Relaxed structures: Fm-3m Ir(111) on Fm-3m Rb2SnCl6(111)

7 cells of Ir(111) on 1 of Rb2SnCl6(111), with [3-1-2] along [10-1]; the film is strained by −1.2% and −1.2% in the plane and +0.7% along its normal. The learned potential PET-MAD placed the film on the substrate, for up to three pairs of terminations. DFT then relaxed up to 6 Å on each side of the interface, with the rest of the substrate held and the rest of the film rigid, and the same atoms of each slab alone.

The interface (24 Cl, 42 Ir, 8 Rb and 4 Sn atoms), relaxed in r2SCAN+rVV10:
78
Lattice="7.087 0 0 -3.5435 6.1376 0 0 0 48" pbc="T T F"
Cl 1.737 1.01 6.773
Cl 5.344 1.005 6.778
Cl 3.543 4.129 6.771
Rb 0 4.092 6.94
Sn 0.002 0 8.152
Cl -0.003 1.983 9.602
Cl -1.826 5.146 9.602
Cl 1.827 5.145 9.6
Rb 3.544 2.048 9.672
Rb 0 0 12.545
Cl 3.544 0.051 12.581
Cl 1.816 3.043 12.581
Cl 5.271 3.043 12.581
Sn 3.543 2.046 13.991
Cl 1.816 1.048 15.402
Cl 5.271 1.048 15.402
Cl 3.544 4.041 15.402
Rb 0 4.092 15.438
Rb 3.543 2.046 18.331
Cl 0 2.097 18.367
Cl -1.728 5.089 18.367
Cl 1.728 5.089 18.367
Sn 0 4.092 19.778
Rb 0 0 21.225
Cl -1.728 3.094 21.189
Cl 1.728 3.094 21.189
Cl 0 6.087 21.189
Rb 0.007 4.085 23.964
Cl 5.247 0.908 24.217
Cl 1.721 1.138 24.228
Cl 3.685 4.071 24.213
Sn 3.549 6.124 25.697
Rb 3.558 2.043 26.768
Cl -0.402 2.036 27.749
Cl -1.544 5.469 27.744
Cl 1.98 4.742 27.76
Ir -0.485 1.477 30.096
Ir 2.548 4.95 30.095
Ir -1.979 5.837 30.093
Ir 4.071 0.597 30.221
Ir 2.067 2.33 30.221
Ir 4.571 3.198 30.222
Ir 0.028 4.09 30.218
Ir -3.516 6.134 32.27
Ir 2.549 0.866 32.365
Ir 5.1 1.746 32.365
Ir 0.533 2.627 32.373
Ir 3.062 3.515 32.365
Ir -1.491 4.38 32.373
Ir 1.042 5.258 32.375
Ir 5.602 0.293 34.568
Ir 1.042 1.167 34.568
Ir 3.574 2.045 34.583
Ir -0.982 2.918 34.579
Ir 1.554 3.801 34.58
Ir 4.08 4.679 34.567
Ir -0.481 5.557 34.579
Ir 4.076 0.582 36.817
Ir -0.48 1.458 36.817
Ir 2.051 2.335 36.817
Ir 4.582 3.212 36.817
Ir 0.026 4.089 36.817
Ir 2.558 4.965 36.817
Ir -1.998 5.842 36.817
Ir 2.56 0.875 39.029
Ir 5.091 1.752 39.029
Ir 0.535 2.628 39.029
Ir 3.066 3.505 39.029
Ir -1.49 4.382 39.029
Ir 1.041 5.259 39.029
Ir -3.514 6.136 39.029
Ir 5.597 0.289 41.211
Ir 1.041 1.166 41.211
Ir 3.572 2.042 41.211
Ir -0.984 2.919 41.211
Ir 1.547 3.796 41.211
Ir 4.079 4.673 41.211
Ir -0.477 5.55 41.211

The slab of Fm-3m Rb2SnCl6(111) alone (24 Cl, 8 Rb and 4 Sn atoms), relaxed in r2SCAN+rVV10:
36
Lattice="7.087 0 0 -3.5435 6.1376 0 0 0 33.6" pbc="T T F"
Cl 1.737 1.01 6.691
Cl 5.344 1.005 6.696
Cl 3.543 4.129 6.689
Rb 0 4.092 6.858
Sn 0.002 0 8.07
Cl -0.003 1.983 9.519
Cl -1.826 5.146 9.52
Cl 1.827 5.145 9.517
Rb 3.544 2.048 9.589
Rb 0 0 12.462
Cl 3.544 0.051 12.498
Cl 1.816 3.043 12.498
Cl 5.271 3.043 12.498
Sn 3.543 2.046 13.909
Cl 1.816 1.048 15.319
Cl 5.271 1.048 15.319
Cl 3.544 4.041 15.319
Rb 0 4.092 15.355
Rb 3.543 2.046 18.249
Cl 0 2.097 18.285
Cl -1.728 5.089 18.285
Cl 1.728 5.089 18.285
Sn 0 4.092 19.695
Rb 0 0 21.142
Cl -1.728 3.094 21.106
Cl 1.728 3.094 21.106
Cl 0 6.087 21.106
Rb 0.001 4.09 24.024
Cl 1.713 0.989 24.08
Cl 5.371 0.99 24.079
Cl 3.542 4.157 24.078
Sn 3.541 6.136 25.533
Rb 3.54 2.046 26.727
Cl -0.002 2.014 26.899
Cl -1.8 5.128 26.898
Cl 1.795 5.127 26.896

The strained slab of Fm-3m Ir(111) alone (42 Ir atoms), relaxed in r2SCAN+rVV10:
42
Lattice="7.087 0 0 -3.5435 6.1376 0 0 0 25.6" pbc="T T F"
Ir 4.077 0.582 7.284
Ir -0.479 1.458 7.284
Ir 2.052 2.335 7.284
Ir 4.583 3.212 7.284
Ir 0.027 4.089 7.284
Ir 2.558 4.966 7.284
Ir -1.998 5.842 7.284
Ir 2.556 0.875 9.466
Ir 5.087 1.751 9.466
Ir 0.531 2.628 9.466
Ir 3.062 3.505 9.466
Ir -1.494 4.382 9.466
Ir 1.037 5.259 9.466
Ir -3.519 6.135 9.466
Ir 5.598 0.292 11.684
Ir 1.043 1.169 11.684
Ir 3.574 2.046 11.684
Ir -0.982 2.922 11.684
Ir 1.549 3.799 11.684
Ir 4.08 4.676 11.684
Ir -0.476 5.553 11.684
Ir 4.073 0.583 13.922
Ir -0.483 1.46 13.922
Ir 2.048 2.337 13.922
Ir 4.58 3.213 13.922
Ir 0.024 4.09 13.922
Ir 2.555 4.967 13.922
Ir -2.001 5.844 13.922
Ir 0.026 0 16.134
Ir 2.557 0.876 16.134
Ir 5.088 1.753 16.134
Ir 0.532 2.63 16.134
Ir 3.063 3.507 16.134
Ir -1.492 4.384 16.134
Ir 1.039 5.26 16.134
Ir 5.594 0.29 18.316
Ir 1.038 1.167 18.316
Ir 3.569 2.044 18.316
Ir -0.986 2.921 18.316
Ir 1.545 3.798 18.316
Ir 4.076 4.675 18.316
Ir -0.48 5.551 18.316
